Relaxed structures from a DFT study of an adlayer of CoCp on Co/Si-terminated CoSi(100)

They can include metastable forms and reference structures, such as a clean host or a free molecule. Learned potentials proposed many of the starting structures, and made any amorphous part.

A slab (C30Co70H30Si64, net moment 0.6 μB), relaxed in rev-vdW-DF2 with the first 64 atoms held:
194
Lattice="12.4992 0 0 0 12.4992 0 0 0 27.5" pbc="T T F"
Co 0 2.219 6
Co 6.25 2.219 6
Co 3.125 5.344 6
Co 9.374 5.344 6
Co 0 8.469 6
Co 6.25 8.469 6
Co 3.125 11.594 6
Co 9.374 11.594 6
Si 0.983 0 6.055
Si 7.232 0 6.055
Si 4.107 3.125 6.055
Si 10.357 3.125 6.055
Si 0.983 6.25 6.055
Si 7.232 6.25 6.055
Si 4.107 9.374 6.055
Si 10.357 9.374 6.055
Si 4.687 0.58 6.874
Si 10.937 0.58 6.874
Co 2.468 1.562 6.929
Co 8.718 1.562 6.929
Si 1.562 3.704 6.874
Si 7.812 3.704 6.874
Co 5.593 4.687 6.929
Co 11.842 4.687 6.929
Si 4.687 6.829 6.874
Si 10.937 6.829 6.874
Co 2.468 7.812 6.929
Co 8.718 7.812 6.929
Si 1.562 9.954 6.874
Si 7.812 9.954 6.874
Co 5.593 10.937 6.929
Co 11.842 10.937 6.929
Co 4.687 2.468 8.21
Co 10.937 2.468 8.21
Co 1.562 5.593 8.21
Co 7.812 5.593 8.21
Co 4.687 8.718 8.21
Co 10.937 8.718 8.21
Co 1.562 11.842 8.21
Co 7.812 11.842 8.21
Si 0.58 1.562 8.264
Si 6.829 1.562 8.264
Si 3.704 4.687 8.264
Si 9.954 4.687 8.264
Si 0.58 7.812 8.264
Si 6.829 7.812 8.264
Si 3.704 10.937 8.264
Si 9.954 10.937 8.264
Co 5.344 0 9.138
Co 11.594 0 9.138
Si 3.125 0.983 9.084
Si 9.374 0.983 9.084
Co 2.219 3.125 9.138
Co 8.469 3.125 9.138
Si 0 4.107 9.084
Si 6.25 4.107 9.084
Co 5.344 6.25 9.138
Co 11.594 6.25 9.138
Si 3.125 7.232 9.084
Si 9.374 7.232 9.084
Co 2.219 9.374 9.138
Co 8.469 9.374 9.138
Si 0 10.357 9.084
Si 6.25 10.357 9.084
Si 0.994 0.003 10.437
Si 7.244 0.003 10.437
Co 0.023 2.224 10.423
Co 6.273 2.224 10.423
Co 3.145 5.345 10.442
Co 9.395 5.345 10.442
Co 0.011 8.461 10.436
Co 6.261 8.461 10.436
Co 3.14 11.587 10.391
Co 9.389 11.587 10.391
Si 4.123 3.146 10.481
Si 10.373 3.146 10.481
Si 0.987 6.239 10.512
Si 7.237 6.239 10.512
Si 4.109 9.361 10.488
Si 10.359 9.361 10.488
Si 4.692 0.583 11.27
Si 10.941 0.583 11.27
Co 2.484 1.567 11.282
Co 8.734 1.567 11.282
Si 1.567 3.69 11.342
Si 7.816 3.69 11.342
Co 2.471 7.785 11.346
Co 8.721 7.785 11.346
Si 1.562 9.932 11.287
Si 7.812 9.932 11.287
Co 5.58 10.948 11.296
Co 11.83 10.948 11.296
Co 5.609 4.679 11.359
Co 11.859 4.679 11.359
Si 4.682 6.809 11.361
Si 10.932 6.809 11.361
Co 1.604 11.874 12.52
Co 7.854 11.874 12.52
Co 4.707 2.455 12.584
Co 10.956 2.455 12.584
Co 1.559 5.535 12.643
Co 7.808 5.535 12.643
Co 4.673 8.72 12.612
Co 10.923 8.719 12.612
Si 0.63 1.514 12.707
Si 6.88 1.514 12.707
Si 3.742 4.633 12.83
Si 9.991 4.633 12.83
Si 0.612 7.723 12.835
Si 6.862 7.723 12.834
Si 3.697 10.926 12.762
Si 9.947 10.926 12.763
Si 3.174 0.926 13.382
Si 9.424 0.926 13.382
Co 2.168 9.389 13.421
Co 8.418 9.389 13.42
Si 0.068 10.432 13.395
Si 6.318 10.432 13.395
Co 5.295 12.473 13.449
Co 11.545 12.473 13.449
Co 2.222 3.029 13.527
Co 8.472 3.028 13.527
Co 5.325 6.216 13.51
Co 11.575 6.216 13.51
Si 0.025 4.075 13.611
Si 6.275 4.075 13.611
Si 3.152 7.332 13.627
Si 9.402 7.332 13.626
Co 6.189 8.76 14.74
Co 12.438 8.761 14.741
Co 0.005 2.056 14.774
Co 6.255 2.056 14.774
Co 3.067 5.491 14.804
Co 9.316 5.49 14.804
H 5.183 11.832 15.156
H 11.433 11.833 15.157
H 2.546 2.703 15.375
H 8.796 2.702 15.375
H 1.608 12.336 15.468
H 7.857 12.335 15.468
C 5.651 0.269 15.562
C 11.901 0.269 15.563
C 2.735 3.72 15.758
C 8.985 3.719 15.757
H 4.96 3.804 15.814
H 11.21 3.804 15.813
C 0.797 0.442 15.867
C 7.046 0.441 15.867
C 4.017 4.247 16.093
C 10.267 4.246 16.092
H 0.683 4.526 16.171
H 6.932 4.524 16.172
H 3.974 7.804 16.201
H 10.224 7.801 16.2
C 4.926 1.285 16.276
C 11.176 1.286 16.276
H 3.847 1.393 16.285
H 10.097 1.393 16.286
C 1.757 4.649 16.256
C 8.007 4.647 16.256
H 0.072 6.467 16.342
H 6.32 6.465 16.338
C 4.953 8.249 16.326
C 11.201 8.249 16.326
C 6.195 7.536 16.399
C 12.444 7.538 16.401
C 5.222 9.638 16.408
C 11.467 9.638 16.406
H 4.469 10.422 16.397
H 10.712 10.42 16.392
H 2.051 8.328 16.545
H 8.303 8.322 16.541
C 0.985 8.51 16.494
C 7.237 8.506 16.492
C 0.381 9.803 16.504
C 6.636 9.8 16.504
H 0.914 10.739 16.606
H 7.171 10.735 16.605
C 0.91 1.553 16.734
C 7.159 1.553 16.734
C 3.828 5.447 16.818
C 10.078 5.446 16.818
C 2.435 5.692 16.924
C 8.685 5.69 16.925
C 5.861 2.066 16.993
C 12.111 2.066 16.993
H 1.825 1.939 17.172
H 8.074 1.939 17.172
H 4.606 6.038 17.283
H 10.855 6.037 17.282
H 1.978 6.506 17.471
H 8.227 6.504 17.473
H 5.637 2.906 17.643
H 11.887 2.906 17.644

A slab (C30Co70H30Si64), relaxed in rev-vdW-DF2 with the first 64 atoms held:
194
Lattice="12.4992 0 0 0 12.4992 0 0 0 27.5" pbc="T T F"
Co 0 2.219 6
Co 6.25 2.219 6
Co 3.125 5.344 6
Co 9.374 5.344 6
Co 0 8.469 6
Co 6.25 8.469 6
Co 3.125 11.594 6
Co 9.374 11.594 6
Si 0.983 0 6.055
Si 7.232 0 6.055
Si 4.107 3.125 6.055
Si 10.357 3.125 6.055
Si 0.983 6.25 6.055
Si 7.232 6.25 6.055
Si 4.107 9.374 6.055
Si 10.357 9.374 6.055
Si 4.687 0.58 6.874
Si 10.937 0.58 6.874
Co 2.468 1.562 6.929
Co 8.718 1.562 6.929
Si 1.562 3.704 6.874
Si 7.812 3.704 6.874
Co 5.593 4.687 6.929
Co 11.842 4.687 6.929
Si 4.687 6.829 6.874
Si 10.937 6.829 6.874
Co 2.468 7.812 6.929
Co 8.718 7.812 6.929
Si 1.562 9.954 6.874
Si 7.812 9.954 6.874
Co 5.593 10.937 6.929
Co 11.842 10.937 6.929
Co 4.687 2.468 8.21
Co 10.937 2.468 8.21
Co 1.562 5.593 8.21
Co 7.812 5.593 8.21
Co 4.687 8.718 8.21
Co 10.937 8.718 8.21
Co 1.562 11.842 8.21
Co 7.812 11.842 8.21
Si 0.58 1.562 8.264
Si 6.829 1.562 8.264
Si 3.704 4.687 8.264
Si 9.954 4.687 8.264
Si 0.58 7.812 8.264
Si 6.829 7.812 8.264
Si 3.704 10.937 8.264
Si 9.954 10.937 8.264
Co 5.344 0 9.138
Co 11.594 0 9.138
Si 3.125 0.983 9.084
Si 9.374 0.983 9.084
Co 2.219 3.125 9.138
Co 8.469 3.125 9.138
Si 0 4.107 9.084
Si 6.25 4.107 9.084
Co 5.344 6.25 9.138
Co 11.594 6.25 9.138
Si 3.125 7.232 9.084
Si 9.374 7.232 9.084
Co 2.219 9.374 9.138
Co 8.469 9.374 9.138
Si 0 10.357 9.084
Si 6.25 10.357 9.084
Co 0.027 2.204 10.411
Co 6.272 2.223 10.426
Si 10.366 3.105 10.439
Co 9.379 5.33 10.431
Co 3.165 5.351 10.42
Co 0.003 8.466 10.421
Co 6.266 8.48 10.437
Co 3.131 11.597 10.418
Co 9.395 11.596 10.41
Si 0.982 0.004 10.509
Si 4.122 3.147 10.501
Si 7.228 6.244 10.512
Si 0.997 6.26 10.464
Si 4.117 9.389 10.492
Si 10.35 9.385 10.499
Si 7.245 12.49 10.455
Co 11.85 4.67 11.236
Si 10.964 0.529 11.321
Si 4.679 0.585 11.293
Co 2.467 1.576 11.322
Co 8.74 1.552 11.301
Si 1.594 3.699 11.273
Si 7.8 3.685 11.341
Si 4.695 6.812 11.347
Si 10.927 6.816 11.311
Co 2.481 7.796 11.293
Co 8.721 7.776 11.334
Si 7.825 9.919 11.341
Si 1.543 9.967 11.276
Co 11.837 10.921 11.331
Co 5.6 10.96 11.346
Co 5.6 4.688 11.386
Co 10.947 2.442 12.529
Co 1.582 5.556 12.547
Co 4.701 2.453 12.601
Co 7.82 5.549 12.643
Co 4.696 8.716 12.592
Co 10.949 8.724 12.604
Co 1.606 11.866 12.628
Co 7.871 11.865 12.552
Si 6.898 1.515 12.707
Si 9.985 4.591 12.696
Si 0.555 1.569 12.849
Si 0.58 7.793 12.777
Si 3.729 10.946 12.806
Si 3.758 4.621 12.948
Si 6.878 7.752 12.855
Si 9.961 10.948 12.934
Si 0.013 4.039 13.322
Co 2.194 9.356 13.334
Si 9.449 0.906 13.444
Co 11.599 6.152 13.394
Co 5.315 0.01 13.492
Si 3.175 0.987 13.476
Co 8.506 3.022 13.509
Co 2.112 3.149 13.483
Co 5.292 6.254 13.547
Si 9.431 7.231 13.538
Si 3.132 7.28 13.476
Co 8.473 9.321 13.476
Si 0.101 10.263 13.506
Si 6.354 10.463 13.509
Co 11.563 12.45 13.543
Si 6.277 4.152 13.64
Co 6.258 2.195 14.726
Co 9.549 5.382 14.736
Co 1.456 0.924 14.835
Co 2.773 5.565 14.817
Co 6.107 8.714 14.764
Co 10.842 10.043 14.858
H 0.043 5.944 15.309
H 4.877 12.163 15.261
H 8.678 2.667 15.362
H 11.258 3.306 15.55
C 5.409 0.578 15.632
H 11.428 0.016 15.745
C 9.069 3.647 15.696
H 3.474 8.441 15.725
H 8.668 8.459 15.735
H 1.104 10.817 15.745
H 3.763 2.1 15.845
H 1.095 3.491 15.805
C 0.984 5.737 15.821
H 11.155 7.427 15.808
C 10.448 3.925 15.919
H 5.182 6.287 15.927
H 7.518 12.352 15.862
C 12.451 0.245 16.043
C 4.508 8.455 16.045
C 6.772 0.613 16.079
C 4.781 1.809 16.067
C 1.54 4.44 16.062
C 5.413 7.333 16.118
C 10.877 8.417 16.146
C 9.558 8.974 16.067
C 1.082 11.846 16.081
C 8.305 4.732 16.27
H 7.222 4.817 16.265
C 1.858 6.709 16.361
H 1.686 7.781 16.357
C 5.201 9.618 16.451
H 4.784 10.616 16.526
C 2.188 0.044 16.621
C 0.382 1.484 16.581
C 10.54 5.154 16.625
C 6.663 7.837 16.557
C 9.625 10.312 16.567
H 8.816 11.031 16.638
C 2.781 4.626 16.741
H 7.546 7.238 16.704
C 11.733 9.387 16.718
C 6.973 1.834 16.764
H 12.253 2.344 16.779
C 5.753 2.575 16.758
C 6.54 9.246 16.753
H 3.18 12.14 16.793
C 1.761 1.37 16.912
C 9.223 5.637 16.858
C 2.958 6.017 16.944
H 11.446 5.62 16.995
H 0.284 9.258 16.959
C 10.952 10.541 16.998
H 3.455 3.855 17.091
H 7.311 9.907 17.124
H 7.899 2.152 17.232
H 5.603 3.549 17.216
H 2.356 2.143 17.383
H 9.009 6.536 17.426
H 3.771 6.472 17.495
H 11.304 11.434 17.497

A slab (C30Co70H30Si64, net moment 0.2 μB), relaxed in rev-vdW-DF2 with the first 64 atoms held:
194
Lattice="12.4992 0 0 0 12.4992 0 0 0 27.5" pbc="T T F"
Co 0 2.219 6
Co 6.25 2.219 6
Co 3.125 5.344 6
Co 9.374 5.344 6
Co 0 8.469 6
Co 6.25 8.469 6
Co 3.125 11.594 6
Co 9.374 11.594 6
Si 0.983 0 6.055
Si 7.232 0 6.055
Si 4.107 3.125 6.055
Si 10.357 3.125 6.055
Si 0.983 6.25 6.055
Si 7.232 6.25 6.055
Si 4.107 9.374 6.055
Si 10.357 9.374 6.055
Si 4.687 0.58 6.874
Si 10.937 0.58 6.874
Co 2.468 1.562 6.929
Co 8.718 1.562 6.929
Si 1.562 3.704 6.874
Si 7.812 3.704 6.874
Co 5.593 4.687 6.929
Co 11.842 4.687 6.929
Si 4.687 6.829 6.874
Si 10.937 6.829 6.874
Co 2.468 7.812 6.929
Co 8.718 7.812 6.929
Si 1.562 9.954 6.874
Si 7.812 9.954 6.874
Co 5.593 10.937 6.929
Co 11.842 10.937 6.929
Co 4.687 2.468 8.21
Co 10.937 2.468 8.21
Co 1.562 5.593 8.21
Co 7.812 5.593 8.21
Co 4.687 8.718 8.21
Co 10.937 8.718 8.21
Co 1.562 11.842 8.21
Co 7.812 11.842 8.21
Si 0.58 1.562 8.264
Si 6.829 1.562 8.264
Si 3.704 4.687 8.264
Si 9.954 4.687 8.264
Si 0.58 7.812 8.264
Si 6.829 7.812 8.264
Si 3.704 10.937 8.264
Si 9.954 10.937 8.264
Co 5.344 0 9.138
Co 11.594 0 9.138
Si 3.125 0.983 9.084
Si 9.374 0.983 9.084
Co 2.219 3.125 9.138
Co 8.469 3.125 9.138
Si 0 4.107 9.084
Si 6.25 4.107 9.084
Co 5.344 6.25 9.138
Co 11.594 6.25 9.138
Si 3.125 7.232 9.084
Si 9.374 7.232 9.084
Co 2.219 9.374 9.138
Co 8.469 9.374 9.138
Si 0 10.357 9.084
Si 6.25 10.357 9.084
Co 0.03 2.206 10.412
Co 6.277 2.225 10.425
Si 10.368 3.107 10.444
Co 9.378 5.333 10.431
Co 3.164 5.351 10.423
Co 0.004 8.463 10.421
Co 6.258 8.48 10.431
Co 3.131 11.597 10.419
Co 9.398 11.594 10.408
Si 7.246 12.494 10.448
Si 0.984 0.005 10.511
Si 4.123 3.145 10.501
Si 7.224 6.247 10.515
Si 0.996 6.258 10.468
Si 4.113 9.382 10.498
Si 10.351 9.38 10.494
Co 11.848 4.67 11.245
Si 10.968 0.534 11.319
Si 4.685 0.584 11.292
Co 2.472 1.575 11.329
Co 8.749 1.554 11.291
Si 1.593 3.697 11.279
Si 7.805 3.688 11.342
Si 10.926 6.812 11.314
Co 2.481 7.793 11.298
Co 8.71 7.778 11.332
Si 7.819 9.917 11.327
Si 1.543 9.963 11.281
Co 11.841 10.918 11.325
Co 5.598 10.954 11.337
Co 5.601 4.688 11.382
Si 4.698 6.813 11.352
Co 10.956 2.443 12.539
Co 7.869 11.87 12.535
Co 4.716 2.454 12.599
Co 1.57 5.555 12.556
Co 7.812 5.556 12.644
Co 4.698 8.714 12.611
Co 10.95 8.719 12.597
Co 1.606 11.863 12.628
Si 6.914 1.524 12.707
Si 9.983 4.595 12.708
Si 0.578 7.785 12.793
Si 3.728 10.945 12.801
Si 0.561 1.567 12.866
Si 3.764 4.618 12.939
Si 6.875 7.755 12.919
Si 9.954 10.954 12.875
Si 0.012 4.042 13.344
Co 2.188 9.352 13.342
Si 9.447 0.913 13.444
Co 11.585 6.153 13.414
Si 3.213 0.979 13.478
Co 8.519 3.034 13.495
Co 2.122 3.144 13.483
Co 5.29 6.251 13.543
Si 9.432 7.249 13.528
Si 3.126 7.269 13.484
Co 8.464 9.338 13.457
Si 0.086 10.249 13.509
Si 6.362 10.444 13.477
Co 11.559 12.438 13.53
Co 5.342 12.497 13.477
Si 6.285 4.154 13.648
Co 6.288 2.196 14.726
Co 9.481 5.405 14.731
Co 1.507 0.914 14.828
Co 2.771 5.527 14.809
Co 6.079 8.769 14.829
Co 10.772 10.064 14.821
H 5.044 12.083 15.246
H 9.081 2.634 15.499
H 0.049 5.929 15.513
C 5.538 0.525 15.608
H 11.563 12.304 15.64
H 1.354 10.783 15.701
H 1.086 3.435 15.796
C 9.241 3.664 15.83
H 3.639 7.831 15.76
H 9.117 7.929 15.764
H 7.707 12.439 15.766
H 3.811 1.929 15.904
H 11.473 3.789 15.888
C 1.018 5.678 15.946
H 4.035 10.428 15.934
C 0.047 0.114 15.987
C 6.91 0.635 16.019
C 4.851 1.702 16.094
C 10.514 4.247 16.094
C 1.567 4.363 16.064
H 7.172 4.5 16.142
C 4.551 8.277 16.107
C 9.732 8.766 16.06
H 8.264 10.452 16.105
C 1.24 11.805 16.052
C 8.245 4.624 16.231
C 4.767 9.67 16.199
H 11.785 7.868 16.284
C 9.265 10.097 16.288
C 11.122 8.718 16.387
C 0.352 1.384 16.536
C 1.958 6.6 16.461
C 5.736 7.585 16.523
H 1.81 7.675 16.54
C 2.261 0.084 16.645
C 2.865 4.485 16.642
H 5.881 6.509 16.565
C 7.052 1.845 16.737
H 12.144 2.193 16.678
C 10.306 5.534 16.671
C 6.098 9.864 16.658
C 5.789 2.505 16.785
C 8.902 5.75 16.769
C 11.496 10.002 16.846
C 10.35 10.855 16.775
C 1.723 1.372 16.921
H 3.549 3.682 16.874
C 3.103 5.857 16.892
C 6.69 8.579 16.855
H 6.549 10.822 16.89
H 3.274 12.261 16.866
H 11.076 6.194 17.051
H 10.301 11.897 17.081
H 7.964 2.201 17.203
H 8.415 6.615 17.204
H 12.466 10.273 17.244
H 5.592 3.453 17.279
H 7.684 8.421 17.252
H 2.245 2.185 17.413
H 3.978 6.261 17.383

A slab (C35Co71H35Si64, net moment 3.3 μB), relaxed in rev-vdW-DF2 with the first 64 atoms held:
205
Lattice="12.4992 0 0 0 12.4992 0 0 0 27.5" pbc="T T F"
Co 0 2.219 6
Co 6.25 2.219 6
Co 3.125 5.344 6
Co 9.374 5.344 6
Co 0 8.469 6
Co 6.25 8.469 6
Co 3.125 11.594 6
Co 9.374 11.594 6
Si 0.983 0 6.055
Si 7.232 0 6.055
Si 4.107 3.125 6.055
Si 10.357 3.125 6.055
Si 0.983 6.25 6.055
Si 7.232 6.25 6.055
Si 4.107 9.374 6.055
Si 10.357 9.374 6.055
Si 4.687 0.58 6.874
Si 10.937 0.58 6.874
Co 2.468 1.562 6.929
Co 8.718 1.562 6.929
Si 1.562 3.704 6.874
Si 7.812 3.704 6.874
Co 5.593 4.687 6.929
Co 11.842 4.687 6.929
Si 4.687 6.829 6.874
Si 10.937 6.829 6.874
Co 2.468 7.812 6.929
Co 8.718 7.812 6.929
Si 1.562 9.954 6.874
Si 7.812 9.954 6.874
Co 5.593 10.937 6.929
Co 11.842 10.937 6.929
Co 4.687 2.468 8.21
Co 10.937 2.468 8.21
Co 1.562 5.593 8.21
Co 7.812 5.593 8.21
Co 4.687 8.718 8.21
Co 10.937 8.718 8.21
Co 1.562 11.842 8.21
Co 7.812 11.842 8.21
Si 0.58 1.562 8.264
Si 6.829 1.562 8.264
Si 3.704 4.687 8.264
Si 9.954 4.687 8.264
Si 0.58 7.812 8.264
Si 6.829 7.812 8.264
Si 3.704 10.937 8.264
Si 9.954 10.937 8.264
Co 5.344 0 9.138
Co 11.594 0 9.138
Si 3.125 0.983 9.084
Si 9.374 0.983 9.084
Co 2.219 3.125 9.138
Co 8.469 3.125 9.138
Si 0 4.107 9.084
Si 6.25 4.107 9.084
Co 5.344 6.25 9.138
Co 11.594 6.25 9.138
Si 3.125 7.232 9.084
Si 9.374 7.232 9.084
Co 2.219 9.374 9.138
Co 8.469 9.374 9.138
Si 0 10.357 9.084
Si 6.25 10.357 9.084
Co 0.016 2.214 10.417
Co 6.276 2.218 10.426
Co 3.162 5.333 10.419
Co 9.386 5.341 10.44
Co 0.009 8.462 10.437
Co 6.27 8.47 10.43
Co 3.123 11.594 10.413
Co 9.395 11.594 10.41
Si 7.243 12.495 10.448
Si 0.981 0.009 10.489
Si 4.127 3.122 10.478
Si 10.365 3.132 10.46
Si 7.244 6.244 10.515
Si 0.996 6.25 10.451
Si 4.117 9.385 10.471
Si 10.355 9.368 10.505
Si 4.67 0.578 11.288
Si 10.965 0.564 11.307
Co 2.457 1.57 11.314
Co 8.738 1.561 11.3
Si 1.569 3.688 11.284
Si 7.82 3.688 11.345
Co 11.847 4.693 11.302
Si 4.702 6.818 11.318
Co 2.487 7.793 11.283
Si 7.814 9.922 11.318
Si 1.55 9.952 11.306
Co 11.834 10.926 11.324
Co 5.59 10.956 11.322
Co 5.63 4.675 11.35
Si 10.92 6.8 11.356
Co 8.73 7.782 11.37
Co 1.582 5.556 12.541
Co 7.85 11.861 12.54
Co 4.686 2.436 12.592
Co 10.951 2.488 12.56
Co 4.693 8.73 12.57
Co 10.954 8.688 12.625
Co 1.596 11.887 12.601
Si 6.884 1.501 12.71
Si 3.759 4.603 12.724
Co 7.823 5.541 12.657
Si 0.623 7.722 12.726
Si 9.998 4.636 12.795
Si 6.876 7.741 12.842
Si 3.695 10.929 12.761
Si 9.957 10.97 12.811
Si 0.555 1.615 12.851
Si 9.454 0.914 13.413
Si 0.036 4.078 13.447
Co 2.183 9.351 13.403
Si 3.158 0.98 13.488
Co 8.492 3.013 13.523
Co 2.133 3.155 13.5
Co 5.312 6.237 13.483
Co 11.617 6.181 13.524
Si 3.193 7.307 13.475
Co 8.455 9.355 13.482
Si 0.041 10.397 13.485
Si 6.313 10.427 13.466
Co 5.284 12.478 13.479
Co 11.575 12.486 13.501
Si 6.257 4.11 13.606
Si 9.416 7.306 13.693
Co 2.992 5.415 14.609
Co 6.21 2.146 14.732
Co 1.398 0.834 14.815
Co 9.408 5.403 14.816
Co 0.09 8.591 14.755
Co 6.067 8.681 14.751
Co 10.464 9.97 14.808
H 4.861 12.063 15.226
H 8.756 2.585 15.317
C 5.411 0.475 15.59
H 2.522 3.254 15.593
H 12.044 5.862 15.553
C 8.996 3.606 15.683
H 2.056 6.746 15.736
H 8.696 10.451 15.748
H 1.533 10.713 15.663
H 11.574 11.873 15.747
H 7.536 12.27 15.654
H 11.226 3.497 15.863
C 12.327 6.872 15.856
C 6.795 0.501 15.95
C 1.164 7.315 16.003
C 1.306 11.698 16.044
C 0.025 12.347 15.982
H 9.645 0.475 16.05
H 3.768 1.947 16.076
C 10.3 4.013 16.101
H 6.99 4.538 16.055
H 3.765 7.624 16.126
C 4.804 1.662 16.158
C 2.586 4.181 16.191
H 4.783 4.634 16.186
C 8.064 4.585 16.185
C 4.725 8.099 16.256
H 4.208 10.273 16.28
H 6.105 6.334 16.396
C 5.971 7.408 16.399
H 10.398 7.874 16.419
C 11.479 7.925 16.351
C 4.963 9.494 16.356
C 0.186 1.159 16.519
C 9.486 10.759 16.476
C 2.228 0.087 16.637
C 3.79 4.876 16.555
C 6.985 8.393 16.562
C 1.168 8.611 16.575
C 6.362 9.682 16.552
C 7.028 1.658 16.723
H 11.889 1.881 16.658
H 8.047 8.217 16.657
H 6.865 10.626 16.726
C 12.313 8.99 16.814
H 2.054 9.177 16.85
C 9.651 12.172 16.789
C 1.543 1.304 16.913
C 5.806 2.369 16.861
C 10.158 5.198 16.87
C 8.785 5.556 16.913
H 3.265 12.373 16.871
H 0.547 4.2 17.126
C 1.58 4.544 17.14
H 7.976 1.931 17.174
H 11.97 9.902 17.295
H 1.972 2.176 17.395
H 5.655 3.271 17.445
H 10.954 5.72 17.386
H 8.364 6.394 17.458
C 3.499 5.612 17.743
C 9.56 10.084 17.769
H 9.426 9.021 17.956
C 2.155 5.398 18.094
C 9.901 12.316 18.134
H 4.206 6.228 18.297
H 10.126 0.75 18.651
C 9.842 11.014 18.745
H 1.638 5.853 18.937
H 9.988 10.804 19.803
